Relaxed point defects in MgCuInTe3 (I-42d)

Each is one defect in a periodic cell, named by the atoms that it adds and removes. Nearby atoms may have rearranged, and its site needn't be the most stable one. Unless it was free, the lattice is the bulk crystal's, which may come from another functional.

One interstitial Te atom (Cu16In16Mg16Te49, charge -1, atomic moments summing to 0.6 μB), loosely relaxed in r2SCAN:
97
Lattice="0 12.6106 0 12.6106 6.3053 0 3.1526 -3.1526 -18.99" pbc="T T T"
Mg 9.531 9.419 -18.944
Mg 12.594 12.562 -18.743
Te 15.012 11.55 -17.813
Te 10.819 7.527 -17.407
Te 4.682 1.371 -17.304
Te 10.84 1.655 -17.328
Te 14.292 4.822 -17.32
Te 7.859 4.86 -17.304
Te 4.789 7.998 -17.3
Te 8.122 11.21 -17.313
In 13.401 8.645 -16.713
Te 12.627 11.179 -15.989
In 6.174 3.209 -15.775
In 12.595 3.195 -15.769
Cu 3.217 -0.102 -15.718
Cu 9.392 6.216 -15.701
Cu 3.322 6.528 -15.735
In 6.476 9.573 -15.747
Cu 9.35 12.85 -15.71
Te 7.956 1.728 -14.184
Te 10.826 4.717 -14.183
Te 4.449 4.8 -14.218
Te 14.476 7.774 -14.184
Te 8.098 7.857 -14.196
Te 4.611 10.991 -14.192
Te 14.367 14.24 -14.221
Te 10.487 11.229 -14.04
In 6.278 0.048 -12.654
Cu 3.118 3.178 -12.702
In 6.271 6.319 -12.677
In 12.625 6.311 -12.7
Cu 3.141 9.476 -12.692
In 12.498 12.661 -12.702
Cu 9.424 3.195 -12.641
Cu 9.364 9.413 -12.594
Te 14.218 10.968 -11.184
Te 4.598 1.719 -11.117
Te 14.281 4.637 -11.121
Te 7.949 4.675 -11.103
Te 4.607 7.992 -11.124
Te 10.964 7.993 -11.133
Te 7.921 10.962 -11.081
Te 10.912 14.368 -11.069
Mg 3.141 0.014 -9.476
Mg 6.297 3.163 -9.463
Mg 3.111 6.296 -9.504
Mg 9.473 6.335 -9.475
Mg 12.617 9.478 -9.471
Mg 9.458 12.633 -9.47
Mg 6.259 9.464 -9.442
Mg 12.618 15.799 -9.442
Te 1.475 1.486 -7.804
Te 4.801 4.835 -7.825
Te 11.12 4.842 -7.795
Te 1.469 7.785 -7.807
Te 7.788 7.803 -7.816
Te 4.793 11.145 -7.789
Te 11.124 11.139 -7.809
Te 7.765 14.088 -7.808
In 3.17 3.141 -6.269
Cu 6.32 6.29 -6.292
Cu 12.627 6.293 -6.25
In 3.125 9.46 -6.256
In 9.452 9.472 -6.262
Cu 12.607 12.607 -6.255
In 9.462 15.742 -6.277
Cu 6.295 12.61 -6.245
Te 1.581 4.913 -4.759
Te 7.869 4.895 -4.76
Te 4.765 7.701 -4.781
Te 11.038 7.68 -4.76
Te 4.742 1.384 -4.71
Te 1.553 11.216 -4.701
Te 7.877 11.246 -4.725
Te 11.044 13.989 -4.727
Cu 3.213 6.285 -3.302
Cu 9.475 6.27 -3.277
In 12.621 9.439 -3.223
In 6.28 9.486 -3.185
Cu 3.146 12.612 -3.213
Cu 9.466 12.617 -3.207
In 6.344 3.135 -3.145
In 12.572 15.764 -3.118
Te 1.757 7.742 -1.753
Te 7.951 7.727 -1.757
Te 1.667 1.477 -1.66
Te 4.623 4.822 -1.676
Te 10.923 11.073 -1.694
Te 4.621 11.16 -1.639
Te 8.043 14.094 -1.598
Te 10.847 17.445 -1.64
Mg 0.107 6.144 -0.076
Mg 9.418 9.348 -0.064
Mg 3.215 3.102 -0.002
Mg 12.582 6.291 -0.013
Mg 6.218 6.416 -0.022
Mg 3.08 9.487 -0.013

One interstitial In atom (Cu16In17Mg16Te48, charge +3), relaxed in r2SCAN:
97
Lattice="0 12.6106 0 12.6106 6.3053 0 3.1526 -3.1526 -18.99" pbc="T T T"
Te 10.798 7.659 -17.451
Te 4.643 1.446 -17.35
Te 7.984 4.819 -17.353
Te 14.263 11.072 -17.407
Te 10.914 1.471 -17.336
Te 14.278 4.836 -17.326
Te 4.598 7.776 -17.314
Te 8.001 11.121 -17.3
In 12.476 9.265 -16.011
In 6.413 3.037 -15.889
In 12.56 3.179 -15.853
Cu 3.193 -0.033 -15.804
Cu 3.173 6.295 -15.751
Cu 9.426 6.261 -15.754
In 6.308 9.455 -15.791
Cu 9.498 12.586 -15.752
Te 14.34 7.818 -14.319
Te 8.118 7.908 -14.265
Te 8.123 1.543 -14.224
Te 4.757 4.723 -14.244
Te 10.834 4.727 -14.241
Te 4.534 11.029 -14.248
Te 10.943 11.056 -14.24
In 14.286 11.05 -14.243
Te 14.332 14.234 -14.167
Cu 9.509 9.496 -12.753
In 6.301 0 -12.706
Cu 3.147 3.17 -12.743
Cu 9.412 3.203 -12.728
Cu 3.188 9.482 -12.694
In 12.563 6.28 -12.635
In 6.397 6.425 -12.597
In 12.456 12.815 -12.449
Te 4.592 1.688 -11.187
Te 14.277 4.616 -11.165
Te 10.921 8.001 -11.156
Te 8.002 10.949 -11.193
Te 7.97 4.649 -11.132
Te 4.639 8.027 -11.13
Te 14.26 11.009 -11.072
Te 10.789 14.429 -11.01
Mg 3.144 -0.009 -9.482
Mg 6.281 3.157 -9.489
Mg 9.46 6.316 -9.455
Mg 6.35 9.489 -9.472
Mg 3.233 6.359 -9.403
Mg 12.58 9.406 -9.433
Mg 9.404 12.58 -9.417
Mg 12.633 15.81 -9.411
Te 1.485 1.463 -7.817
Te 4.849 4.813 -7.794
Te 11.126 4.85 -7.794
Te 1.475 7.78 -7.807
Te 7.786 7.797 -7.813
Te 4.832 11.137 -7.834
Te 11.142 11.133 -7.814
Te 7.738 14.095 -7.813
In 3.15 3.145 -6.271
Cu 6.326 6.308 -6.257
Cu 12.617 6.307 -6.251
In 3.163 9.463 -6.285
In 9.464 9.456 -6.27
Cu 6.287 12.601 -6.256
Cu 12.614 12.602 -6.25
In 9.445 15.756 -6.294
Te 4.737 7.681 -4.758
Te 1.577 11.229 -4.75
Te 11.025 13.982 -4.755
Te 4.72 1.366 -4.738
Te 1.581 4.925 -4.74
Te 7.891 4.921 -4.747
Te 11.046 7.684 -4.742
Te 7.877 11.239 -4.747
In 6.303 3.152 -3.225
Cu 3.171 6.302 -3.244
Cu 9.471 6.298 -3.245
In 6.297 9.461 -3.22
In 12.622 9.451 -3.206
Cu 3.139 12.608 -3.235
Cu 9.453 12.612 -3.239
In 12.608 15.755 -3.232
Te 1.683 1.468 -1.664
Te 4.628 4.816 -1.68
Te 1.695 7.788 -1.7
Te 7.982 7.768 -1.709
Te 4.589 11.112 -1.681
Te 10.93 11.134 -1.682
Te 7.984 14.087 -1.678
Te 10.942 17.436 -1.683
Mg 0.072 6.255 -0.086
Mg 6.307 6.306 -0.055
Mg 9.474 9.416 -0.075
Mg 6.247 12.636 -0.079
Mg 9.417 15.811 -0.06
Mg 3.188 3.123 -0.025
Mg 12.598 6.312 -0.026
Mg 3.131 9.442 -0.012

One interstitial In atom (Cu16In17Mg16Te48, charge +1), relaxed in r2SCAN:
97
Lattice="0 12.6106 0 12.6106 6.3053 0 3.1526 -3.1526 -18.99" pbc="T T T"
Te 4.609 1.494 -17.314
Te 10.968 1.631 -17.34
Te 7.958 4.838 -17.327
Te 14.305 4.857 -17.329
Te 10.923 7.721 -17.313
Te 4.61 7.774 -17.339
Te 7.813 11.142 -17.341
In 10.93 11.145 -17.346
Te 14.328 11.1 -17.295
Cu 3.186 -0.025 -15.756
In 6.282 3.174 -15.795
Cu 3.165 6.301 -15.756
Cu 9.441 6.274 -15.754
In 12.664 3.236 -15.724
In 12.734 9.287 -15.673
In 6.248 9.402 -15.733
Cu 9.379 12.677 -15.727
Te 8.043 1.624 -14.211
Te 4.533 4.735 -14.226
Te 10.842 4.753 -14.211
Te 8.075 7.864 -14.24
Te 4.537 11.027 -14.213
Te 10.864 11.018 -14.186
Te 14.396 14.19 -14.241
Te 14.476 7.788 -14.132
In 6.307 -0.001 -12.672
Cu 3.192 3.163 -12.678
Cu 9.465 3.176 -12.705
In 6.304 6.299 -12.668
Cu 9.419 9.443 -12.708
Cu 3.151 9.456 -12.707
In 12.638 12.656 -12.654
In 12.609 6.275 -12.612
Te 4.633 7.986 -11.157
Te 10.931 8.001 -11.158
Te 7.987 10.938 -11.155
Te 14.289 10.936 -11.162
Te 10.927 14.302 -11.157
Te 4.652 1.676 -11.133
Te 7.985 4.631 -11.149
Te 14.298 4.598 -11.121
Mg 3.158 0.003 -9.481
Mg 6.321 3.157 -9.476
Mg 3.157 6.309 -9.494
Mg 9.455 6.318 -9.492
Mg 6.306 9.459 -9.498
Mg 12.607 9.473 -9.492
Mg 9.46 12.618 -9.488
Mg 12.605 15.747 -9.469
Te 1.465 1.482 -7.849
Te 4.821 4.822 -7.841
Te 11.123 4.826 -7.842
Te 1.476 7.769 -7.83
Te 7.773 7.787 -7.842
Te 4.836 11.131 -7.838
Te 11.131 11.139 -7.835
Te 7.785 14.088 -7.825
In 3.13 3.16 -6.311
In 9.454 3.159 -6.298
Cu 6.289 6.308 -6.299
Cu 12.591 6.312 -6.3
In 3.154 9.457 -6.317
In 9.445 9.467 -6.313
Cu 6.295 12.612 -6.282
Cu 12.6 12.61 -6.275
Te 4.709 1.383 -4.782
Te 1.564 4.93 -4.759
Te 7.876 4.948 -4.781
Te 4.715 7.677 -4.775
Te 11.025 7.698 -4.779
Te 1.565 11.236 -4.795
Te 7.872 11.238 -4.766
Te 11.033 14 -4.762
In 6.283 3.175 -3.283
Cu 3.143 6.308 -3.25
Cu 9.441 6.33 -3.27
In 6.304 9.443 -3.258
Cu 3.123 12.629 -3.278
Cu 9.457 12.609 -3.264
In 12.589 9.467 -3.235
In 12.636 15.76 -3.248
Te 7.961 14.112 -1.754
Te 1.669 1.495 -1.701
Te 4.633 4.837 -1.697
Te 1.666 7.777 -1.684
Te 7.979 7.796 -1.694
Te 4.564 11.085 -1.741
Te 10.918 11.137 -1.683
Te 10.986 17.498 -1.734
Mg 3.082 3.224 -0.069
Mg 6.26 6.365 -0.059
Mg 6.214 12.532 -0.114
Mg 9.566 15.836 -0.109
Mg 0.021 0.03 -0.009
Mg 3.126 9.442 -0.011
Mg 9.463 9.447 -0.027
Mg 12.61 12.597 -0.033

Te in place of one Cu atom (Cu15In16Mg16Te49, charge +3), relaxed in r2SCAN:
96
Lattice="0 12.6106 0 12.6106 6.3053 0 3.1526 -3.1526 -18.99" pbc="T T T"
Te 4.649 1.481 -17.36
Te 10.911 1.466 -17.365
Te 14.296 4.836 -17.362
Te 4.626 7.777 -17.368
Te 8.005 11.143 -17.363
Te 14.278 11.128 -17.358
Te 7.987 4.841 -17.34
Te 10.931 7.768 -17.34
Cu 3.082 0.087 -15.853
In 12.519 3.239 -15.926
Cu 3.244 6.212 -15.864
In 6.39 9.382 -15.916
In 6.327 3.152 -15.846
Cu 9.458 6.308 -15.788
In 12.592 9.459 -15.845
Cu 9.456 12.615 -15.803
Te 4.701 11.268 -14.455
Te 14.223 13.948 -14.462
Te 8.103 1.594 -14.285
Te 4.547 4.692 -14.257
Te 10.82 4.726 -14.251
Te 8.097 7.89 -14.252
Te 14.375 7.919 -14.259
Te 10.809 11.019 -14.288
In 6.423 6.177 -12.788
In 12.496 6.444 -12.785
Cu 9.464 3.138 -12.738
Cu 3.151 3.159 -12.732
Te 3.097 9.426 -12.663
Cu 9.443 9.483 -12.735
In 6.4 0.124 -12.606
In 12.51 12.482 -12.603
Te 4.631 1.728 -11.155
Te 7.984 10.947 -11.167
Te 14.291 10.895 -11.152
Te 10.937 14.29 -11.173
Te 8.03 4.59 -11.146
Te 10.886 8.033 -11.146
Te 14.072 4.912 -10.908
Te 4.852 7.715 -10.914
Mg 6.324 3.167 -9.454
Mg 9.462 6.307 -9.472
Mg 12.6 9.446 -9.453
Mg 9.465 12.616 -9.456
Mg 6.404 9.538 -9.378
Mg 12.519 15.694 -9.378
Mg 3.282 0.128 -9.341
Mg 3.048 6.185 -9.343
Te 1.461 1.488 -7.785
Te 4.844 4.803 -7.779
Te 11.114 4.842 -7.793
Te 1.463 7.789 -7.786
Te 7.791 7.758 -7.8
Te 4.842 11.121 -7.773
Te 11.125 11.123 -7.817
Te 7.786 14.09 -7.818
In 9.457 9.455 -6.257
Cu 12.586 12.596 -6.251
In 9.443 15.76 -6.253
In 3.15 3.146 -6.225
Cu 6.311 6.296 -6.235
Cu 12.606 6.299 -6.238
In 3.149 9.451 -6.231
Cu 6.33 12.619 -6.245
Te 4.741 1.367 -4.738
Te 1.559 4.934 -4.741
Te 7.879 4.929 -4.728
Te 4.734 7.673 -4.735
Te 11.033 7.676 -4.739
Te 1.573 11.237 -4.733
Te 7.888 11.233 -4.736
Te 11.027 13.985 -4.744
In 6.3 3.153 -3.203
Cu 3.143 6.304 -3.236
Cu 9.454 6.31 -3.23
In 6.309 9.458 -3.208
In 12.604 9.456 -3.211
Cu 3.158 12.609 -3.232
Cu 9.46 12.612 -3.229
In 12.603 15.758 -3.212
Te 1.678 1.477 -1.688
Te 4.617 4.827 -1.681
Te 1.674 7.781 -1.683
Te 7.981 7.781 -1.677
Te 4.629 11.131 -1.679
Te 10.932 11.132 -1.679
Te 7.985 14.091 -1.681
Te 10.929 17.44 -1.685
Mg 3.157 3.139 -0.053
Mg 12.611 6.306 -0.065
Mg 3.166 9.442 -0.052
Mg 12.613 12.605 -0.052
Mg 9.457 15.771 -0.051
Mg 6.285 6.315 -0.049
Mg 9.448 9.469 -0.049
Mg 6.322 12.596 -0.048

Te in place of one Cu atom (Cu15In16Mg16Te49, charge +1), loosely relaxed in r2SCAN:
96
Lattice="0 12.6106 0 12.6106 6.3053 0 3.1526 -3.1526 -18.99" pbc="T T T"
Te 4.631 1.456 -17.366
Te 10.893 1.45 -17.396
Te 7.958 4.83 -17.366
Te 10.921 7.753 -17.364
Te 7.971 11.113 -17.353
Te 14.273 11.105 -17.382
Te 14.255 4.784 -17.342
Te 4.578 7.752 -17.337
Cu 3.036 0.067 -15.869
In 6.327 9.368 -15.879
In 12.574 9.462 -15.863
In 6.3 3.146 -15.838
In 12.587 3.061 -15.837
Cu 3.056 6.287 -15.801
Cu 9.436 6.291 -15.812
Cu 9.449 12.598 -15.814
Te 4.711 11.292 -14.413
Te 8.148 1.636 -14.308
Te 4.5 4.707 -14.308
Te 10.827 4.702 -14.315
Te 8.078 7.867 -14.264
Te 14.356 7.921 -14.276
Te 10.793 10.996 -14.297
Te 14.299 14.126 -14.287
Cu 3.153 3.165 -12.75
In 6.412 6.117 -12.823
In 12.472 6.414 -12.843
In 12.586 12.551 -12.776
In 6.438 0.155 -12.654
Cu 9.538 3.133 -12.739
Cu 9.434 9.459 -12.746
Te 3.759 9.992 -11.986
Te 4.636 1.723 -11.178
Te 8.05 4.551 -11.166
Te 10.88 8.01 -11.162
Te 7.985 10.945 -11.183
Te 14.25 10.9 -11.195
Te 10.95 14.222 -11.192
Te 13.977 4.965 -10.887
Te 4.993 7.593 -10.834
Mg 6.311 3.164 -9.476
Mg 9.434 6.309 -9.482
Mg 12.605 9.441 -9.488
Mg 9.464 12.599 -9.483
Mg 3.236 0.108 -9.394
Mg 3.042 6.164 -9.405
Mg 6.385 9.539 -9.407
Mg 12.499 15.672 -9.431
Te 1.481 1.521 -7.774
Te 4.824 4.795 -7.783
Te 11.1 4.822 -7.811
Te 1.471 7.785 -7.818
Te 7.821 7.805 -7.778
Te 4.828 11.135 -7.78
Te 11.134 11.12 -7.829
Te 7.78 14.082 -7.835
Cu 6.304 6.314 -6.271
Cu 12.602 6.3 -6.273
In 3.144 9.452 -6.257
Cu 12.591 12.603 -6.274
In 9.429 15.758 -6.267
In 3.15 3.156 -6.212
In 9.489 9.46 -6.243
Cu 6.324 12.619 -6.249
Te 1.557 11.223 -4.75
Te 11.024 13.984 -4.753
Te 4.736 1.365 -4.73
Te 1.554 4.943 -4.734
Te 7.862 4.926 -4.745
Te 4.725 7.677 -4.747
Te 11.048 7.671 -4.733
Te 7.887 11.233 -4.737
In 6.296 3.154 -3.201
Cu 3.138 6.316 -3.236
Cu 9.449 6.301 -3.241
In 6.3 9.459 -3.211
In 12.61 9.453 -3.205
Cu 3.141 12.596 -3.241
Cu 9.459 12.611 -3.229
In 12.591 15.757 -3.213
Te 1.67 1.461 -1.682
Te 4.6 4.822 -1.686
Te 1.663 7.784 -1.681
Te 7.972 7.776 -1.688
Te 4.611 11.123 -1.678
Te 10.922 11.112 -1.679
Te 7.974 14.082 -1.683
Te 10.924 17.435 -1.684
Mg 3.15 3.125 -0.043
Mg 6.28 6.308 -0.049
Mg 12.601 6.3 -0.033
Mg 9.455 9.431 -0.028
Mg 3.126 9.46 -0.028
Mg 6.306 12.591 -0.04
Mg 12.604 12.589 -0.048
Mg 9.453 15.755 -0.041

Te in place of one Mg atom (Cu16In16Mg15Te49, charge +2), relaxed in r2SCAN:
96
Lattice="0 12.6106 0 12.6106 6.3053 0 3.1526 -3.1526 -18.99" pbc="T T T"
Mg 6.336 0.016 -18.944
Mg 12.582 12.588 -18.948
Te 4.635 1.481 -17.32
Te 10.92 1.49 -17.332
Te 7.966 4.843 -17.316
Te 10.949 7.767 -17.314
Te 8 11.121 -17.324
Te 14.285 11.127 -17.324
Te 14.193 4.945 -17.13
Te 4.718 7.665 -17.13
In 6.322 3.149 -15.771
Cu 9.456 6.305 -15.765
In 12.592 9.466 -15.771
Cu 9.46 12.616 -15.764
Cu 3.191 0.048 -15.703
In 12.537 3.084 -15.685
Cu 3.109 6.258 -15.702
In 6.377 9.526 -15.685
Te 8.088 1.576 -14.242
Te 4.552 4.725 -14.23
Te 10.819 4.748 -14.226
Te 8.1 7.864 -14.223
Te 14.367 7.891 -14.231
Te 10.833 11.044 -14.242
Te 4.544 11.05 -14.204
Te 14.376 14.176 -14.201
In 6.326 0.026 -12.658
Cu 3.151 3.161 -12.72
Cu 9.455 3.158 -12.719
In 6.313 6.309 -12.663
In 12.604 6.304 -12.664
Cu 3.154 9.465 -12.71
Cu 9.458 9.47 -12.721
In 12.59 12.592 -12.654
Te 4.628 1.697 -11.162
Te 7.983 4.623 -11.157
Te 14.289 4.629 -11.157
Te 4.625 7.982 -11.16
Te 10.928 7.992 -11.163
Te 7.984 10.934 -11.156
Te 14.284 10.921 -11.156
Te 10.925 14.295 -11.156
Mg 3.16 0.006 -9.502
Mg 6.308 3.155 -9.491
Mg 3.16 6.294 -9.498
Mg 9.458 6.307 -9.498
Mg 6.307 9.455 -9.501
Mg 12.607 9.451 -9.494
Mg 9.453 12.615 -9.491
Mg 12.613 15.758 -9.498
Te 1.476 1.472 -7.836
Te 4.84 4.828 -7.823
Te 11.134 4.823 -7.837
Te 1.477 7.771 -7.842
Te 7.772 7.775 -7.835
Te 4.838 11.136 -7.839
Te 11.133 11.132 -7.837
Te 7.77 14.086 -7.824
In 3.149 3.155 -6.322
Cu 6.302 6.31 -6.271
Cu 12.611 6.295 -6.295
In 3.178 9.435 -6.336
In 9.434 9.47 -6.332
Cu 6.312 12.593 -6.276
Cu 12.61 12.603 -6.29
In 9.46 15.756 -6.32
Te 4.743 1.392 -4.771
Te 1.596 4.948 -4.769
Te 7.874 4.907 -4.762
Te 11.03 7.691 -4.793
Te 1.589 11.217 -4.794
Te 11.02 13.968 -4.772
Te 4.73 7.682 -4.748
Te 7.885 11.228 -4.748
Cu 9.406 6.361 -3.297
In 12.55 9.526 -3.303
Cu 3.211 12.561 -3.302
In 12.679 15.692 -3.308
In 6.304 3.15 -3.195
Cu 3.158 6.313 -3.233
In 6.305 9.457 -3.228
Cu 9.454 12.606 -3.236
Te 1.809 1.562 -1.863
Te 10.81 17.358 -1.856
Te 4.61 4.816 -1.672
Te 1.676 7.78 -1.665
Te 7.966 7.777 -1.666
Te 4.644 11.139 -1.666
Te 10.934 11.134 -1.668
Te 7.999 14.094 -1.673
Mg 0.001 6.3 0
Mg 6.272 6.314 -0.002
Te 12.612 6.303 -0.026
Mg 3.178 9.443 -0.039
Mg 9.432 9.472 -0.038
Mg 6.338 12.599 0

Te in place of one Mg atom (Cu16In16Mg15Te49, charge +1, atomic moments summing to 0.6 μB), relaxed in r2SCAN:
96
Lattice="0 12.6106 0 12.6106 6.3053 0 3.1526 -3.1526 -18.99" pbc="T T T"
Mg 6.317 6.315 -18.976
Mg 12.634 6.272 -18.964
Mg 9.473 9.445 -18.988
Mg 15.76 9.463 -18.98
Mg 6.325 0.038 -18.925
Mg 12.574 12.592 -18.93
Te 4.616 1.487 -17.301
Te 10.933 1.496 -17.302
Te 7.99 4.82 -17.323
Te 14.304 4.832 -17.262
Te 10.946 7.767 -17.317
Te 7.99 11.124 -17.316
Te 14.283 11.135 -17.303
Te 4.761 7.625 -17.038
In 6.317 3.159 -15.776
In 12.604 3.171 -15.757
Cu 9.453 6.309 -15.763
In 12.589 9.459 -15.773
Cu 9.454 12.618 -15.759
Cu 3.13 -0.005 -15.743
In 6.364 9.529 -15.664
Cu 3.083 6.242 -15.642
Te 8.08 1.58 -14.236
Te 4.548 4.699 -14.199
Te 10.824 4.746 -14.233
Te 8.108 7.872 -14.205
Te 14.362 7.875 -14.237
Te 10.831 11.043 -14.238
Te 4.534 11.068 -14.191
Te 14.358 14.2 -14.202
In 6.318 0.032 -12.655
Cu 3.141 3.126 -12.712
Cu 9.453 3.166 -12.724
In 6.311 6.308 -12.671
In 12.594 6.302 -12.674
Cu 3.148 9.472 -12.703
Cu 9.475 9.468 -12.704
In 12.592 12.612 -12.674
Te 7.982 4.628 -11.151
Te 4.626 7.985 -11.163
Te 7.984 10.935 -11.154
Te 14.278 10.922 -11.169
Te 10.927 14.305 -11.157
Te 4.628 1.692 -11.134
Te 14.282 4.64 -11.147
Te 10.934 7.987 -11.142
Mg 3.152 0.008 -9.483
Mg 6.305 3.167 -9.483
Mg 3.142 6.304 -9.513
Mg 9.453 6.307 -9.487
Mg 12.619 9.449 -9.491
Mg 6.301 9.458 -9.503
Mg 9.467 12.614 -9.503
Mg 12.602 15.776 -9.493
Te 1.475 1.477 -7.814
Te 4.815 4.839 -7.836
Te 11.129 4.832 -7.818
Te 1.471 7.786 -7.847
Te 7.765 7.783 -7.832
Te 4.829 11.127 -7.834
Te 11.128 11.12 -7.844
Te 7.788 14.09 -7.849
In 3.149 3.164 -6.3
Cu 6.273 6.322 -6.282
Cu 12.612 6.298 -6.267
In 3.154 9.448 -6.31
In 9.432 9.468 -6.317
Cu 6.339 12.587 -6.311
Cu 12.608 12.599 -6.313
In 9.451 15.757 -6.305
Te 4.786 1.397 -4.811
Te 7.846 4.92 -4.777
Te 1.579 4.96 -4.768
Te 11.028 7.706 -4.776
Te 1.582 11.225 -4.755
Te 11.014 13.946 -4.79
Te 4.717 7.69 -4.739
Te 7.876 11.229 -4.745
Cu 9.355 6.401 -3.314
In 12.527 9.557 -3.275
Cu 3.236 12.61 -3.326
In 12.616 15.7 -3.288
In 6.294 3.16 -3.194
Cu 3.131 6.33 -3.215
In 6.287 9.471 -3.206
Cu 9.442 12.614 -3.229
Te 1.854 1.666 -1.908
Te 10.727 17.34 -1.884
Te 4.607 4.832 -1.667
Te 7.958 7.804 -1.652
Te 4.616 11.154 -1.664
Te 7.981 14.101 -1.664
Te 1.66 7.812 -1.647
Te 10.904 11.15 -1.641
Te 0.393 12.192 -0.397
Mg 6.298 6.292 0.002

Cu in place of one Te atom (Cu17In16Mg16Te47, charge -1), relaxed in r2SCAN:
96
Lattice="0 12.6106 0 12.6106 6.3053 0 3.1526 -3.1526 -18.99" pbc="T T T"
Mg 3.201 3.101 -18.958
Mg 9.481 3.11 -18.984
Mg 12.619 12.579 -18.975
Mg 6.393 -0.09 -18.931
Mg 12.691 6.272 -18.94
Mg 9.412 9.474 -18.881
Te 4.639 7.642 -17.454
Te 4.715 1.445 -17.287
Te 10.928 1.428 -17.301
Te 8.019 4.799 -17.337
Te 14.386 4.77 -17.257
Te 10.983 7.752 -17.319
Te 14.292 11.075 -17.329
Te 7.862 11.004 -17.181
Cu 3.066 0.151 -15.814
In 12.583 3.14 -15.778
Cu 3.196 6.254 -15.825
Cu 9.454 6.324 -15.77
In 12.611 9.448 -15.758
Cu 9.365 12.595 -15.759
In 6.396 3.14 -15.73
In 5.792 9.493 -15.529
Te 8.023 7.927 -14.339
Te 14.411 14.151 -14.32
Te 8.02 1.519 -14.158
Te 4.571 4.73 -14.247
Te 10.824 4.733 -14.245
Te 14.424 7.92 -14.166
Te 10.827 11.037 -14.245
Cu 4.258 11.051 -14.242
In 5.778 -0.016 -12.925
In 6.393 6.321 -12.758
Cu 9.435 3.141 -12.733
Cu 3.212 3.21 -12.659
In 12.591 6.322 -12.709
Cu 3.07 9.321 -12.683
Cu 9.367 9.47 -12.747
In 12.601 12.626 -12.719
Te 7.857 11.054 -11.314
Te 14.38 4.688 -11.224
Te 4.71 8.02 -11.199
Te 10.923 8.032 -11.192
Te 14.288 10.996 -11.16
Te 10.968 14.32 -11.167
Te 8.014 4.66 -11.149
Te 4.631 1.835 -10.998
Mg 6.396 9.542 -9.555
Mg 9.391 12.597 -9.612
Mg 3.196 0.079 -9.473
Mg 9.49 6.342 -9.507
Mg 3.193 6.365 -9.53
Mg 12.617 9.484 -9.517
Mg 12.681 15.791 -9.545
Mg 6.356 3.236 -9.434
Te 11.166 4.826 -7.856
Te 11.103 11.163 -7.885
Te 1.449 1.489 -7.819
Te 4.833 4.898 -7.804
Te 1.5 7.807 -7.837
Te 7.795 7.812 -7.845
Te 4.846 11.132 -7.834
Te 7.807 14.09 -7.833
In 3.164 3.162 -6.32
Cu 6.332 6.345 -6.256
Cu 12.61 6.292 -6.256
In 3.186 9.463 -6.28
In 9.479 9.473 -6.308
Cu 6.325 12.606 -6.274
Cu 12.597 12.612 -6.31
In 9.487 15.755 -6.308
Te 4.736 1.386 -4.767
Te 1.57 4.922 -4.778
Te 7.894 4.915 -4.76
Te 4.761 7.7 -4.716
Te 11.035 7.689 -4.748
Te 1.585 11.22 -4.734
Te 7.905 11.23 -4.741
Te 11.049 13.987 -4.741
In 6.322 3.136 -3.2
Cu 3.171 6.269 -3.25
Cu 9.451 6.307 -3.233
In 6.34 9.473 -3.166
In 12.633 9.45 -3.202
Cu 3.167 12.614 -3.228
Cu 9.47 12.612 -3.206
In 12.628 15.744 -3.178
Te 1.69 1.475 -1.659
Te 4.632 4.793 -1.66
Te 1.695 7.724 -1.685
Te 4.653 11.143 -1.654
Te 10.959 11.116 -1.651
Te 10.915 17.42 -1.676
Te 8.017 7.779 -1.63
Te 7.961 14.058 -1.633
Mg 3.202 9.393 -0.043
Mg 0.047 12.527 -0.014
